Relaxed structures from a DFT study of Sn on Si's site next to interstitial O in SiO2 (P3221)

They can include metastable forms, forms that only their symmetry keeps from distorting, and reference structures, such as a clean host or a free molecule. Many lattices were held, and may come from another functional. Learned potentials proposed many of the starting structures, and made any amorphous part.

A supercell with the defect (97 O, 47 Si and 1 Sn atoms, charge +1, net moment 1 μB), relaxed in HSE06:
145
Lattice="-12.2981 4.2602 0 -2.4596 -12.7805 0 7.3788 4.2602 10.8321" pbc="T T T"
Si -6.08 -10.511 0.012
Si -8.483 -6.261 0.029
Si -8.537 2.211 0.016
O -2.259 -5.948 0.621
O -4.662 -1.83 0.637
O -12.038 2.454 0.619
O -4.63 -10.279 0.686
O -7.03 -5.977 0.656
Sn -13.424 -5.299 0.697
O -9.64 -1.805 0.739
O -7.092 2.46 0.657
O -11.573 -5.453 1.013
O -12.124 -2.62 1.05
O -2.203 -2.573 1.127
O -7.139 -2.503 1.129
O -9.573 1.734 1.15
O -9.411 -6.819 1.235
O -4.621 -6.745 1.182
O -4.623 1.775 1.173
O -2.206 -10.954 1.418
Si -1.232 -6.494 1.716
Si -6.076 -6.512 1.84
Si -8.561 -2.277 1.842
Si -3.653 -2.319 1.794
Si -11.034 1.979 1.784
Si -6.078 1.99 1.82
Si -3.733 -10.78 1.922
Si -10.775 -6.459 1.999
O -1.746 -8.04 2.221
O -11.604 -7.8 2.339
O -6.595 -7.907 2.449
O 0.746 -3.661 2.441
O -9.02 -3.67 2.514
O -4.154 -3.683 2.494
O -6.578 0.605 2.466
O -1.761 0.606 2.515
O -3.595 -1.19 2.945
O 1.337 -1.116 2.896
O -1.063 -5.515 2.966
O -6.014 -5.426 3.032
O -8.465 -1.144 2.987
O -6.03 3.13 2.96
O -3.715 -9.608 3.055
O -10.6 -5.609 3.355
Si -10.032 4.302 3.516
Si -7.538 -8.525 3.607
Si -2.657 -8.527 3.578
Si -0.146 -4.326 3.607
Si -2.689 -0.069 3.649
Si -7.525 0.001 3.624
Si -5.096 -4.267 3.67
Si -9.793 -4.28 3.789
O -3.391 -7.227 4.12
O -8.452 1.158 4.249
O 1.342 1.163 4.208
O -8.456 -7.368 4.252
O -1.112 -3.22 4.259
O -6.029 -3.123 4.31
O -3.616 1.065 4.312
O -10.799 -3.177 4.385
O -9.07 3.684 4.645
O -1.633 -9.118 4.657
O 0.813 -4.939 4.741
O -1.735 -0.715 4.773
O -6.596 -0.616 4.788
O -4.138 3.608 4.75
O -4.179 -4.873 4.861
O -8.765 -4.784 4.921
Si -8.541 2.339 5.345
Si -8.462 -6.282 5.447
Si -3.564 -6.252 5.405
Si -1.173 -2.082 5.405
Si -3.665 2.226 5.43
Si 1.306 2.278 5.37
Si 1.356 -6.261 5.48
Si -6.078 -1.982 5.453
O 0.283 -1.802 6.024
O 2.747 2.516 6.034
O -7.087 2.694 5.952
O -6.988 -6.207 6.072
O -2.138 -5.986 6.089
O -4.603 -1.752 6.068
O -2.216 2.459 6.09
O -9.525 -1.676 6.174
O -4.531 -6.973 6.485
O 2.768 -2.399 6.53
O 0.273 1.819 6.51
O 0.318 -6.749 6.611
O -2.157 -2.594 6.577
O -4.7 1.77 6.578
O -7.078 6.052 6.561
O -7.053 -2.429 6.663
Si -6.174 2.084 7.132
Si -5.976 -6.769 7.169
Si -3.597 -2.276 7.21
Si 1.312 -2.223 7.194
Si -1.16 1.997 7.217
Si 3.76 2.036 7.196
Si -1.133 -6.496 7.25
Si -8.51 -2.202 7.316
O -6.883 0.728 7.628
O -4.174 -3.66 7.83
O -1.671 -7.875 7.878
O 3.288 -7.86 7.932
O 0.836 -3.609 7.871
O -1.605 0.596 7.877
O 3.237 0.669 7.868
O -4.078 4.674 7.851
O -5.862 -5.655 8.336
O 1.345 -1.08 8.333
O 3.824 3.178 8.332
O -1.059 -5.366 8.396
O -3.476 -1.172 8.372
O -6.086 3.096 8.388
O -1.071 3.117 8.375
O 3.866 -5.389 8.533
Si -4.974 -4.485 8.92
Si 4.628 -4.029 8.937
Si 2.305 -8.506 9.037
Si -0.103 -4.232 9.028
Si -2.549 -0.028 9.026
Si 2.249 0.073 8.997
Si -5.093 4.195 9.018
Si -0.146 4.262 9.024
O -6.198 -3.451 9.601
O 3.616 -2.933 9.555
O -3.504 1.118 9.636
O 1.284 1.216 9.593
O -5.987 5.396 9.609
O 1.372 -7.371 9.691
O -1.041 -3.102 9.686
O -1.113 5.386 9.657
O -5.409 -2.468 9.986
O -6.552 0.049 10.084
O -4.1 -4.912 10.179
O 0.821 -4.863 10.19
O -1.659 -0.633 10.225
O 3.123 -0.492 10.239
O -4.205 3.584 10.219
O 5.659 3.602 10.197
O 0.771 3.682 10.216
Si 3.647 -1.899 10.803
Si -3.649 2.2 10.814
Si 6.183 2.212 10.808
Si 1.255 2.268 10.818
